Relaxed structures: Pm-3m YPd3(100) on Pnma BiCuS2(001)

3 cells of YPd3(100) on 2 of BiCuS2(001), with [010] along [010]; the film is strained by +0.9% and −4.7% in the plane and +2.2% along its normal. The learned potential PET-MAD placed the film on the substrate, for up to three pairs of terminations. DFT then relaxed up to 6 Å on each side of the interface, with the rest of the substrate held and the rest of the film rigid, and the same atoms of each slab alone.

The interface (16 Bi, 16 Cu, 27 Pd, 32 S and 9 Y atoms), relaxed in r2SCAN+rVV10:
100
Lattice="3.8918 0 0 0 12.3573 0 0 0 53.76" pbc="T T F"
S 2.918 5.334 7.252
S 2.918 11.513 7.252
Cu 2.921 1.258 7.947
Cu 2.921 7.437 7.947
S 0.976 2.244 8.428
S 0.976 8.422 8.428
Bi 0.972 4.765 8.951
Bi 0.972 10.944 8.951
Bi 2.916 1.469 10.928
Bi 2.916 7.648 10.928
S 2.918 3.982 11.405
S 2.918 10.161 11.405
Cu 0.973 4.657 12.466
Cu 0.973 10.836 12.466
S 0.973 0.754 12.581
S 0.973 6.933 12.581
S 0.973 3.844 14.597
S 0.973 10.022 14.597
Cu 0.973 1.568 14.712
Cu 0.973 7.747 14.712
S 2.919 0.854 15.763
S 2.919 7.033 15.763
Bi 2.919 4.52 16.295
Bi 2.919 10.699 16.295
Bi 0.973 1.659 18.075
Bi 0.973 7.837 18.075
S 0.973 5.324 18.607
S 0.973 11.503 18.607
Cu 2.919 4.611 19.658
Cu 2.919 10.789 19.658
S 2.919 2.335 19.773
S 2.919 8.514 19.773
S 2.919 5.424 21.79
S 2.919 11.603 21.79
Cu 2.919 1.521 21.904
Cu 2.919 7.7 21.904
S 0.973 2.235 22.955
S 0.973 8.414 22.955
Bi 0.973 4.748 23.487
Bi 0.973 10.927 23.487
Bi 2.919 1.431 25.267
Bi 2.919 7.609 25.267
S 2.919 3.944 25.799
S 2.919 10.122 25.799
Cu 0.973 4.657 26.85
Cu 0.973 10.836 26.85
S 0.973 0.754 26.965
S 0.973 6.933 26.965
S 0.973 3.844 28.982
S 0.973 10.022 28.982
Cu 0.973 1.568 29.096
Cu 0.973 7.747 29.096
S 2.932 0.658 29.766
S 2.909 7.215 30.338
Bi 2.897 10.628 30.73
Bi 2.888 4.246 30.797
Bi 1.728 1.557 32.015
Bi 0.991 7.772 32.308
S 1.002 5.252 33.207
Cu 2.681 10.498 33.945
Cu 2.947 4.41 33.95
S 2.914 8.239 34.269
S 0.73 11.514 34.331
S 3.051 2.228 34.391
Y 1.064 1.252 36.106
Y 1.02 5.377 36.137
Y 1.009 9.426 36.204
Pd 2.966 7.348 36.446
Pd 3 11.511 36.392
Pd 2.977 3.401 36.458
Pd 2.988 1.232 38.296
Pd 2.972 5.36 38.328
Pd 2.971 9.469 38.334
Pd 1.049 11.53 38.321
Pd 1.031 3.301 38.366
Pd 1.024 7.399 38.37
Y 1.035 1.224 40.423
Pd 2.977 3.276 40.428
Y 1.029 5.343 40.431
Pd 2.975 7.415 40.437
Y 1.031 9.474 40.439
Pd 2.983 11.528 40.406
Pd 2.977 1.226 42.493
Pd 1.032 3.286 42.497
Pd 2.977 5.345 42.493
Pd 1.032 7.405 42.497
Pd 2.977 9.464 42.493
Pd 1.032 11.524 42.497
Y 1.031 1.228 44.605
Pd 2.977 3.289 44.57
Y 1.031 5.347 44.605
Pd 2.977 7.408 44.57
Y 1.031 9.466 44.605
Pd 2.977 11.527 44.57
Pd 2.975 1.229 46.611
Pd 1.03 3.287 46.592
Pd 2.975 5.348 46.611
Pd 1.03 7.406 46.592
Pd 2.975 9.467 46.611
Pd 1.03 11.526 46.592

The strained slab of Pm-3m YPd3(100) alone (27 Pd and 9 Y atoms), relaxed in r2SCAN+rVV10:
36
Lattice="3.8918 0 0 0 12.3573 0 0 0 24" pbc="T T F"
Y 1.026 1.185 6.872
Y 1.026 5.304 6.872
Y 1.026 9.424 6.872
Pd 2.972 3.245 7.037
Pd 2.972 7.364 7.037
Pd 2.972 11.483 7.037
Pd 2.972 1.185 8.943
Pd 2.972 5.304 8.943
Pd 2.972 9.423 8.943
Pd 1.026 3.245 8.966
Pd 1.026 7.364 8.966
Pd 1.026 11.483 8.966
Pd 2.972 3.245 11.038
Pd 2.972 7.364 11.038
Pd 2.972 11.483 11.038
Y 1.026 1.185 11.05
Y 1.026 5.304 11.05
Y 1.026 9.424 11.05
Pd 2.972 1.185 13.104
Pd 1.027 3.245 13.107
Pd 2.972 5.304 13.104
Pd 1.027 7.364 13.107
Pd 2.972 9.423 13.104
Pd 1.027 11.483 13.107
Y 1.026 1.187 15.215
Pd 2.972 3.247 15.18
Y 1.026 5.306 15.215
Pd 2.972 7.367 15.18
Y 1.026 9.425 15.215
Pd 2.972 11.486 15.18
Pd 2.97 1.188 17.221
Pd 1.024 3.246 17.203
Pd 2.97 5.307 17.221
Pd 1.024 7.365 17.203
Pd 2.97 9.426 17.221
Pd 1.024 11.484 17.203

The interface (16 Bi, 16 Cu, 27 Pd, 32 S and 9 Y atoms), relaxed in r2SCAN+rVV10:
100
Lattice="3.8918 0 0 0 12.3573 0 0 0 53.76" pbc="T T F"
S 2.918 5.334 7.272
S 2.918 11.513 7.272
Cu 2.921 1.258 7.967
Cu 2.921 7.437 7.967
S 0.976 2.244 8.448
S 0.976 8.422 8.448
Bi 0.972 4.765 8.971
Bi 0.972 10.944 8.971
Bi 2.916 1.469 10.948
Bi 2.916 7.648 10.948
S 2.918 3.982 11.425
S 2.918 10.161 11.425
Cu 0.973 4.657 12.486
Cu 0.973 10.836 12.486
S 0.973 0.754 12.601
S 0.973 6.933 12.601
S 0.973 3.844 14.618
S 0.973 10.022 14.618
Cu 0.973 1.568 14.732
Cu 0.973 7.747 14.732
S 2.919 0.854 15.783
S 2.919 7.033 15.783
Bi 2.919 4.52 16.315
Bi 2.919 10.699 16.315
Bi 0.973 1.659 18.095
Bi 0.973 7.837 18.095
S 0.973 5.324 18.627
S 0.973 11.503 18.627
Cu 2.919 4.611 19.678
Cu 2.919 10.789 19.678
S 2.919 2.335 19.793
S 2.919 8.514 19.793
S 2.919 5.424 21.81
S 2.919 11.603 21.81
Cu 2.919 1.521 21.924
Cu 2.919 7.7 21.924
S 0.973 2.235 22.975
S 0.973 8.414 22.975
Bi 0.973 4.748 23.508
Bi 0.973 10.927 23.508
Bi 2.919 1.431 25.287
Bi 2.919 7.609 25.287
S 2.919 3.944 25.819
S 2.919 10.122 25.819
Cu 0.973 4.657 26.87
Cu 0.973 10.836 26.87
S 0.973 0.754 26.985
S 0.973 6.933 26.985
S 0.973 3.844 29.002
S 0.973 10.022 29.002
Cu 0.973 1.568 29.117
Cu 0.973 7.747 29.117
S 2.926 0.85 30.152
S 2.909 7.055 30.153
Bi 2.938 4.53 30.682
Bi 2.891 10.684 30.704
Bi 1.111 1.695 32.409
Bi 0.873 7.94 32.455
S 0.8 5.409 33.006
S 1.332 11.569 33.116
Cu 2.71 4.654 33.819
S 2.964 2.457 34.185
S 2.834 8.292 34.249
Cu 3.339 11.437 34.315
Pd 3.472 1.12 36.017
Pd 1.522 3.304 35.978
Pd 1.537 7.429 36.036
Pd 3.534 5.408 36.107
Pd 3.482 9.558 36.08
Pd 1.496 11.52 36.062
Y 1.569 1.236 38.093
Pd 3.535 3.302 38.067
Y 1.602 5.349 38.13
Pd 3.547 7.414 38.113
Y 1.574 9.492 38.132
Pd 3.505 11.549 38.132
Pd 3.515 1.253 40.172
Pd 1.577 3.296 40.171
Pd 3.527 5.356 40.191
Pd 1.58 7.418 40.183
Pd 3.517 9.477 40.191
Pd 1.567 11.548 40.202
Y 1.572 1.242 42.252
Pd 3.517 3.303 42.254
Y 1.572 5.361 42.252
Pd 3.517 7.422 42.254
Y 1.572 9.48 42.252
Pd 3.517 11.541 42.254
Pd 1.571 3.301 44.348
Pd 1.571 7.42 44.348
Pd 1.571 11.539 44.348
Pd 3.517 1.242 44.373
Pd 3.517 5.362 44.373
Pd 3.517 9.481 44.373
Pd 3.514 3.301 46.257
Pd 3.514 7.42 46.257
Pd 3.514 11.539 46.257
Y 1.57 1.245 46.519
Y 1.57 5.364 46.519
Y 1.57 9.483 46.519

The strained slab of Pm-3m YPd3(100) alone (27 Pd and 9 Y atoms), relaxed in r2SCAN+rVV10:
36
Lattice="3.8918 0 0 0 12.3573 0 0 0 24" pbc="T T F"
Pd 3.55 1.234 6.78
Pd 1.604 3.293 6.782
Pd 3.55 5.353 6.78
Pd 1.604 7.412 6.782
Pd 3.55 9.472 6.78
Pd 1.604 11.531 6.782
Y 1.604 1.233 8.798
Pd 3.55 3.293 8.819
Y 1.604 5.352 8.798
Pd 3.55 7.412 8.819
Y 1.604 9.472 8.798
Pd 3.55 11.531 8.819
Pd 3.551 1.233 10.889
Pd 1.605 3.292 10.894
Pd 3.551 5.352 10.889
Pd 1.605 7.412 10.894
Pd 3.551 9.472 10.889
Pd 1.605 11.531 10.894
Y 1.605 1.232 12.952
Pd 3.551 3.293 12.954
Y 1.605 5.351 12.952
Pd 3.551 7.413 12.954
Y 1.605 9.47 12.952
Pd 3.551 11.532 12.954
Pd 1.605 3.291 15.048
Pd 1.605 7.41 15.048
Pd 1.605 11.529 15.048
Pd 3.55 1.233 15.073
Pd 3.55 5.352 15.073
Pd 3.55 9.471 15.073
Pd 3.548 3.291 16.957
Pd 3.548 7.41 16.957
Pd 3.548 11.53 16.957
Y 1.604 1.235 17.219
Y 1.604 5.354 17.219
Y 1.604 9.473 17.219
